Relaxed structures: F-43m CdTe(100) on P4/nmm CaHI(001)

4 cells of CdTe(100) on 5 of CaHI(001), with [01-1] along [120]; the film is strained by −2.8% and −2.8% in the plane and +4.0% along its normal. The learned potential PET-MAD placed the film on the substrate, for up to three pairs of terminations. DFT then relaxed up to 6 Å on each side of the interface, with the rest of the substrate held and the rest of the film rigid, and the same atoms of each slab alone.

The strained slab of F-43m CdTe(100) alone (28 Cd and 28 Te atoms), relaxed in r2SCAN+rVV10:
56
Lattice="4.0116 8.0232 0 -8.0232 4.0116 0 0 0 33.6" pbc="T T F"
Cd -5.877 7.922 6.485
Cd 0.139 9.926 6.485
Te -0.211 5.092 6.571
Te -3.518 6.745 6.57
Te 2.499 8.751 6.57
Te -2.217 11.109 6.571
Cd -0.86 2.909 8.304
Cd -4.871 4.915 8.304
Cd 1.146 6.92 8.304
Cd -2.866 8.926 8.304
Te -2.874 3.894 10.016
Te -6.869 5.934 10.015
Te -0.851 7.94 10.015
Te -4.88 9.911 10.016
Cd -1.86 5.915 11.704
Cd -5.872 7.921 11.704
Cd 0.146 9.927 11.704
Cd -3.866 11.932 11.704
Te 0.146 4.912 13.402
Te -3.866 6.918 13.402
Te 2.152 8.924 13.402
Te -1.86 10.93 13.402
Cd -0.857 2.906 15.1
Cd -4.869 4.912 15.1
Cd 1.149 6.918 15.1
Cd -2.863 8.924 15.1
Te -2.863 3.909 16.797
Te -6.874 5.915 16.797
Te -0.857 7.921 16.797
Te -4.869 9.927 16.797
Cd -1.86 5.915 18.495
Cd -5.872 7.921 18.495
Cd 0.146 9.927 18.495
Cd -3.866 11.932 18.495
Te 0.146 4.912 20.193
Te -3.866 6.918 20.193
Te 2.152 8.924 20.193
Te -1.86 10.93 20.193
Cd -0.857 2.906 21.891
Cd -4.869 4.912 21.891
Cd 1.149 6.918 21.891
Cd -2.863 8.924 21.891
Te -2.855 3.902 23.581
Te -6.886 5.917 23.582
Te -0.869 7.923 23.582
Te -4.861 9.92 23.581
Cd -1.864 5.912 25.293
Cd -5.871 7.917 25.293
Cd 0.147 9.923 25.293
Cd -3.87 11.929 25.293
Te -5.701 3.248 27.027
Te 0.317 5.253 27.027
Te -4.033 6.587 27.037
Te 1.985 8.592 27.037
Cd -0.862 2.915 27.099
Cd -2.868 8.932 27.099

The interface (30 Ca, 28 Cd, 30 H, 30 I and 28 Te atoms), relaxed in r2SCAN+rVV10:
146
Lattice="4.0116 8.0232 0 -8.0232 4.0116 0 0 0 64.8" pbc="T T F"
I -6.014 4.011 6.878
I -2.003 4.011 6.878
I -6.014 8.022 6.878
I -2.003 8.022 6.878
I 2.009 8.022 6.878
Ca -4.01 2.004 8.471
Ca 0.002 2.004 8.471
Ca -4.01 6.016 8.471
Ca 0.002 6.016 8.471
Ca -4.01 10.027 8.471
H -2.008 2.005 9.683
H -8.021 4.011 9.684
H -4.01 4.011 9.684
H 0.002 4.011 9.684
H -6.019 6.017 9.683
H -2.008 6.017 9.683
H 2.004 6.017 9.683
H -4.01 8.023 9.684
H 0.002 8.023 9.684
H -2.008 10.028 9.683
Ca -6.017 4.012 10.895
Ca -2.006 4.012 10.895
Ca 2.006 4.012 10.895
Ca -2.006 8.023 10.895
Ca 2.006 8.023 10.895
I -4.012 2.006 12.467
I 0 2.006 12.467
I -4.012 6.017 12.467
I 0 6.017 12.467
I -4.012 10.029 12.467
I -6.017 4.012 15.652
I -2.006 4.012 15.652
I 2.006 4.012 15.652
I -2.006 8.023 15.652
I 2.006 8.023 15.652
Ca -4.012 2.006 17.224
Ca 0 2.006 17.224
Ca -4.012 6.017 17.224
Ca 0 6.017 17.224
Ca -4.012 10.029 17.224
H 0 0 18.439
H -2.006 2.006 18.439
H -4.012 4.012 18.439
H 0 4.012 18.439
H -6.017 6.017 18.439
H -2.006 6.017 18.439
H 2.006 6.017 18.439
H -4.012 8.023 18.439
H 0 8.023 18.439
H -2.006 10.029 18.439
Ca -6.017 4.012 19.653
Ca -2.006 4.012 19.653
Ca 2.006 4.012 19.653
Ca -2.006 8.023 19.653
Ca 2.006 8.023 19.653
I -4.012 2.006 21.225
I 0 2.006 21.225
I -4.012 6.017 21.225
I 0 6.017 21.225
I -4.012 10.029 21.225
I -6.017 4.012 24.41
I -2.006 4.012 24.41
I 2.006 4.012 24.41
I -2.006 8.023 24.41
I 2.006 8.023 24.41
Ca -4.008 2.005 25.978
Ca 0 2.003 25.974
Ca -4.011 6.019 25.994
Ca 0.003 6.021 25.975
Ca -4.015 10.031 25.974
H -2 1.999 27.196
H -4.01 4.002 27.183
H 0.003 4.011 27.19
H -6.03 6.017 27.187
H -1.99 6.02 27.183
H 2.004 6.023 27.199
H -4.013 8.038 27.185
H 0.008 8.026 27.197
H 4.006 8.021 27.198
H -2.008 10.031 27.187
Ca -6.024 4.006 28.391
Ca -1.996 4.004 28.386
Ca 2.001 4.018 28.395
Ca -1.998 8.033 28.388
Ca 2.009 8.023 28.421
I -3.998 6.02 29.886
I -4.012 2.022 29.985
I 0.01 2.003 30.008
I -0.006 6.017 29.998
I -4.012 10.019 30.005
Te 1.349 8.013 33.495
Te -4.866 6.067 33.589
Cd -1.942 1.495 35.587
Cd 0.574 6.526 35.579
Cd -5.486 4.517 35.675
Cd -3.969 7.505 35.655
Te -3.695 3.002 37.228
Te 2.296 5.029 37.245
Te -1.685 7.018 37.222
Te 0.272 1.008 37.27
Cd 1.283 3.03 38.946
Cd -2.692 5.013 38.937
Cd -0.722 9.041 38.94
Cd 3.313 7.009 38.956
Te -0.707 4.018 40.635
Te -4.718 6.024 40.635
Te 1.299 8.029 40.635
Te -2.713 10.035 40.635
Cd -1.71 2.012 42.332
Cd -5.721 4.018 42.332
Cd 0.296 6.024 42.332
Cd -3.715 8.029 42.332
Te 0.296 1.009 44.03
Te -3.716 3.015 44.03
Te 2.302 5.021 44.03
Te -1.71 7.026 44.03
Cd 1.299 3.015 45.728
Cd -2.713 5.021 45.728
Cd 3.305 7.026 45.728
Cd -0.707 9.032 45.728
Te -0.707 4.018 47.425
Te -4.718 6.024 47.425
Te 1.299 8.029 47.425
Te -2.713 10.035 47.425
Cd -1.71 2.012 49.123
Cd -5.721 4.018 49.123
Cd 0.296 6.024 49.123
Cd -3.715 8.029 49.123
Te 0.296 1.009 50.821
Te -3.716 3.015 50.821
Te 2.302 5.021 50.821
Te -1.71 7.026 50.821
Cd 1.309 3.034 52.514
Cd -2.718 4.998 52.516
Cd 3.299 7.003 52.516
Cd -0.697 9.052 52.514
Te -0.7 4.025 54.227
Te -4.713 6.033 54.221
Te 1.304 8.039 54.221
Te -2.706 10.043 54.227
Cd -1.2 1.77 55.833
Cd -6.215 4.284 55.827
Cd -0.198 6.29 55.827
Cd -3.206 7.788 55.833
Te 0.279 0.962 57.917
Te -1.726 6.98 57.917

The strained slab of F-43m CdTe(100) alone (28 Cd and 28 Te atoms), relaxed in r2SCAN+rVV10:
56
Lattice="4.0116 8.0232 0 -8.0232 4.0116 0 0 0 38.4" pbc="T T F"
Te -4.63 5.99 7.015
Te 1.267 8.05 7.015
Cd -1.97 1.514 9.096
Cd -5.466 4.537 9.097
Cd 0.535 6.546 9.099
Cd -3.967 7.529 9.097
Te 0.297 1.019 10.705
Te -3.715 3.023 10.717
Te 2.3 5.029 10.702
Te -1.712 7.038 10.726
Cd 1.292 3.03 12.414
Cd -2.687 5.013 12.418
Cd 3.332 7.02 12.412
Cd -0.712 9.049 12.421
Te -0.699 4.021 14.105
Te -4.71 6.026 14.105
Te 1.307 8.032 14.105
Te -2.705 10.038 14.105
Cd -1.702 2.015 15.803
Cd -5.713 4.021 15.803
Cd 0.304 6.026 15.803
Cd -3.708 8.032 15.803
Te 0.304 1.012 17.501
Te -3.708 3.018 17.501
Te 2.31 5.024 17.501
Te -1.702 7.029 17.501
Cd 1.307 3.018 19.198
Cd -2.705 5.024 19.198
Cd 3.313 7.029 19.198
Cd -0.699 9.035 19.198
Te -0.699 4.021 20.896
Te -4.71 6.026 20.896
Te 1.307 8.032 20.896
Te -2.705 10.038 20.896
Cd -1.702 2.015 22.594
Cd -5.713 4.021 22.594
Cd 0.304 6.026 22.594
Cd -3.708 8.032 22.594
Te 0.304 1.012 24.291
Te -3.708 3.018 24.291
Te 2.31 5.024 24.291
Te -1.702 7.029 24.291
Cd 1.317 3.037 25.984
Cd -2.711 5 25.986
Cd 3.307 7.006 25.986
Cd -0.689 9.054 25.984
Te -0.692 4.028 27.697
Te -4.705 6.036 27.692
Te 1.312 8.042 27.692
Te -2.698 10.046 27.697
Cd -1.192 1.773 29.303
Cd -6.207 4.287 29.297
Cd -0.19 6.293 29.297
Cd -3.198 7.791 29.303
Te 0.287 0.965 31.387
Te -1.719 6.983 31.387
